Relaxed structures: amorphous Zr86Al14 oxide

A learned potential made each cell by melting and quenching, and DFT then relaxed it at 0 K.

A cell of the glass, with its volume free (Al4O64Zr29), relaxed in r2SCAN+rVV10:
97
Lattice="10.4512 0 0 0 10.4512 0 0 0 10.4512" pbc="T T T"
O 6.555 9.387 0.154
O 3.467 9.656 0.221
Zr 7.393 0.893 0.439
O 9.104 8.201 0.436
Zr 3.12 1.255 0.497
O 2.932 6.435 0.454
O 9.715 3.276 0.567
O 1.913 4.08 0.85
O 4.43 2.857 0.892
O 9.308 0.401 1.045
Zr 7.821 4.168 1.072
Zr 3.912 4.831 1.336
O 0.879 9.465 1.31
Zr 2.352 8.174 1.354
Al 0.698 2.984 1.605
O 0.374 6.129 1.596
O 7.118 2.336 1.864
O 5.917 4.549 1.904
O 6.942 7.309 1.864
O 1.608 1.509 2.009
Zr 9.083 7.12 2.079
Zr 5.823 8.968 2.138
O 4.209 0.932 2.465
Al 10.275 10.377 2.512
O 3.83 8.728 2.58
O 7.044 10.407 2.574
O 8.259 5.288 2.655
Zr 5.286 2.611 2.928
O 4.307 6.179 2.966
O 9.451 8.813 3.106
O 0.383 3.55 3.249
O 3.458 3.739 3.255
O 1.859 7.327 3.302
Zr 6.346 5.947 3.424
O 9.419 1.079 3.636
O 1.159 9.967 3.748
Zr 1.15 5.355 3.785
Zr 2.71 0.781 3.948
O 5.786 7.939 4.043
Al 7.752 0.604 4.148
O 10.055 6.485 4.325
O 6.434 1.767 4.504
Zr 3.665 7.666 4.477
O 5.752 4.215 4.58
Zr 0.316 8.397 4.7
O 3.913 9.828 4.889
O 8.534 3.924 4.984
O 7.596 6.446 5.003
O 4.043 2 5.095
Zr 10.126 2.511 5.076
O 2.655 5.636 5.185
O 6.922 9.888 5.224
O 1.435 1.505 5.423
Zr 3.817 3.998 5.488
O 0.408 4.427 5.713
O 2.052 8.236 5.786
O 8.445 1.452 5.896
O 9.319 8.972 5.928
Zr 6.958 3.222 6.004
Zr 6.739 8.016 6.014
Zr 5.232 0.443 6.086
Zr 9.046 5.652 6.193
O 4.906 7.02 6.233
O 2.47 3.462 6.941
O 0.292 6.516 7.09
Zr 9.25 0.062 7.235
O 5.13 4.348 7.176
Al 1.349 4.872 7.203
O 6.023 1.928 7.323
O 10.356 2.027 7.391
O 8.256 4.097 7.472
O 7.787 6.87 7.483
O 6.052 9.436 7.453
O 3.695 0.304 7.573
Zr 2.022 1.495 7.771
Zr 1.629 7.993 7.767
O 0.749 9.937 7.83
Zr 4.497 6.221 8.224
O 2.432 5.879 8.263
O 3.529 8.128 8.311
O 8.847 9.036 8.607
O 0.402 4.375 8.713
Zr 9.265 3.032 8.88
O 8.773 0.989 9.129
Zr 5.223 2.956 9.052
Zr 4.897 9.49 9.111
O 3.274 2.39 9.155
O 5.692 7.438 9.323
Zr 7.742 7.527 9.482
O 1.33 0.994 9.761
O 7.26 2.955 9.809
O 4.819 4.867 9.768
O 1.017 7.81 9.763
O 5.39 0.987 9.89
Zr 10.308 9.793 10.003
Zr 1.11 5.66 10.182
O 8.332 5.709 10.26

A cell of the glass, with its volume free (Al4O64Zr29), relaxed in r2SCAN+rVV10:
97
Lattice="10.5122 0 0 0 10.5122 0 0 0 10.5122" pbc="T T T"
Zr 6.12 5.91 0.249
Zr 3.618 0.92 0.317
O 2.587 6.712 0.282
Zr 10.308 0.907 0.423
O 8.005 4.79 0.516
O 5.161 7.844 0.485
Zr 6.978 0.73 0.727
Zr 0.824 7.826 0.774
O 2.14 4.085 0.86
O 1.707 1.219 1.047
O 4.495 5.007 0.979
O 9.019 7.921 0.958
O 0.057 5.767 1.152
O 5.127 0.314 1.424
O 10.36 2.88 1.693
O 0.333 9.586 1.85
O 8.863 0.757 1.967
Zr 8.747 6.03 1.994
O 7.041 9.489 1.968
O 3.746 2.394 2.137
O 6.802 2.483 2.056
Zr 2.9 5.671 2.179
O 3.11 9.55 2.204
O 6.734 6.434 2.265
Zr 5.027 8.885 2.269
Zr 1.814 2.606 2.609
O 1.527 7.188 2.653
Zr 8.912 9.205 2.744
Zr 8.574 2.711 2.879
O 4.177 7.047 2.865
Zr 5.228 2.664 3.495
O 9.129 4.644 3.545
O 9.496 7.277 3.498
O 1.579 4.557 3.575
Zr 1.661 9.575 3.615
O 4.123 4.725 3.814
O 5.573 0.802 4.049
O 1.705 1.134 4.003
Zr 5.64 6.175 4.059
O 6.525 4.211 4.305
Zr 0.547 6.207 4.355
O 5.301 8.491 4.426
O 7.772 9.221 4.442
O 10.206 9.777 4.406
O 8.209 2.266 4.778
Al 6.224 9.94 4.846
O 1.539 7.929 4.955
O 3.859 2.569 5.065
O 3.118 9.769 5.314
O 7.156 6.481 5.448
Zr 8.141 4.618 5.619
Zr 3.308 4.366 5.859
O 9.837 5.775 6.027
O 4.55 6.231 5.977
Zr 9.019 9.392 6.022
Zr 2.915 1.079 6.093
O 1.891 5.828 6.14
Zr 3.243 7.861 6.095
O 6.897 0.104 6.352
Al 7.884 1.685 6.47
O 1.685 2.834 6.465
O 9.313 0.652 6.879
O 9.017 3.115 7.033
O 10.219 8.382 7.348
O 4.441 1.102 7.384
O 7.187 4.931 7.385
Zr 6.293 6.768 7.377
O 7.617 8.397 7.406
O 1.441 0.282 7.492
Zr 0.238 2.02 7.546
O 4.873 8.485 7.526
O 4.163 3.91 7.565
O 6.753 2.31 7.684
Zr 0.452 6.181 7.763
O 2.197 7.899 7.834
Zr 5.845 10.28 8.235
Al 5.092 2.565 8.436
Al 0.967 9.278 8.434
O 9.676 4.826 8.827
O 1.668 4.954 8.884
Zr 7.84 3.679 9.008
O 4.673 6.238 8.958
Zr 8.651 8.339 9.243
O 7.276 6.805 9.287
O 10.505 7.293 9.447
O 0.467 2.307 9.485
Zr 3.663 8.017 9.548
O 4.179 9.95 9.497
O 10.061 9.998 9.493
O 3.565 2.542 9.596
O 5.897 4.013 9.56
O 5.703 1.333 9.71
Zr 3.529 4.561 9.681
O 7.297 9.835 9.675
O 1.874 9.126 10.023
O 8.477 2.016 10.168
Zr 0.319 4.214 10.435

A cell of the glass, with its volume free (Al4O64Zr29), relaxed in r2SCAN+rVV10:
97
Lattice="10.4153 0 0 0 10.4153 0 0 0 10.4153" pbc="T T T"
O 1.906 10.385 0.203
O 4.976 2.865 0.309
O 5.087 0.301 0.404
O 9.766 4.262 0.421
Zr 0.662 7.847 0.376
Zr 3.212 1.572 0.484
O 7.553 2.562 0.457
O 9.44 9.391 0.606
O 6.485 5.185 0.877
O 1.951 3.113 1.016
O 6.593 8.232 1.03
O 3.526 5.036 1.131
O 9.137 7.063 1.272
O 4.062 8.469 1.282
Zr 9.591 2.515 1.374
O 1.032 5.945 1.602
Al 8.152 8.775 1.716
Zr 4.657 6.637 1.752
Zr 6.29 3.319 1.961
Al 1.504 10.243 1.987
O 0.233 0.983 2.325
O 1.052 8.554 2.265
O 3.142 0.56 2.399
Zr 5.267 9.723 2.398
O 7.261 10.178 2.583
O 8.037 2.651 2.822
Zr 2.19 4.534 2.784
O 5.518 1.706 2.974
O 0.304 3.395 3.124
Zr 10.246 6.873 3.137
O 5.682 7.619 3.264
O 5.759 4.855 3.434
O 3.212 6.363 3.401
O 8.441 8.005 3.433
O 3.5 3.337 3.847
O 8.834 5.461 3.783
Zr 7.049 6.431 4.127
Zr 7.26 1.271 4.21
O 0.982 5.535 4.247
Zr 0.131 1.75 4.33
O 9.183 0.267 4.42
O 4.812 10.042 4.363
Zr 3.59 1.281 4.493
O 1.75 0.686 4.598
O 0.311 7.938 4.891
Zr 2.261 7.005 5.243
O 8.637 2.686 5.301
Zr 4.849 4.25 5.274
Zr 8.721 8.989 5.333
O 5.97 2.436 5.515
Zr 9.807 4.629 5.475
O 0.871 3.143 5.738
O 6.889 7.765 5.663
O 7.092 10.267 5.694
O 6.821 4.976 5.804
O 3.235 5.308 5.963
O 4.005 7.796 6.054
Zr 5.309 9.378 6.346
O 3.637 2.776 6.354
O 8.928 6.395 6.369
O 3.555 0.268 6.507
O 0.928 5.655 6.757
Zr 7.429 3.138 7.021
Zr 2.101 3.951 7.103
O 1.824 8.021 7.156
O 9.201 9.028 7.247
O 9.302 3.837 7.42
Zr 7.028 6.518 7.406
Al 4.36 1.598 7.523
O 5.152 5.603 7.565
Zr 10.318 7.248 7.672
O 0.406 0.882 7.806
O 5.816 8.096 7.93
O 5.556 0.339 7.974
Zr 3.621 7.026 8.144
O 8.162 1.665 8.212
O 5.589 2.849 8.202
Zr 2.05 10.1 8.238
Al 10.025 2.434 8.413
O 7.222 4.758 8.733
O 3.147 1.469 8.839
O 1.022 3.485 8.758
O 3.187 4.789 8.785
O 8.23 7.177 8.915
O 3.64 8.966 8.852
O 0.487 8.876 9.026
Zr 9.249 10.194 9.126
O 10.381 6.174 9.446
Zr 5.197 4.672 9.506
Zr 6.441 1.452 9.613
O 7.306 10.015 9.646
O 2.228 6.914 9.793
Zr 5.523 8.857 9.829
O 4.926 6.721 9.891
O 9.882 1.574 10.022
Zr 1.573 4.896 10.202
Zr 8.424 5.675 10.286
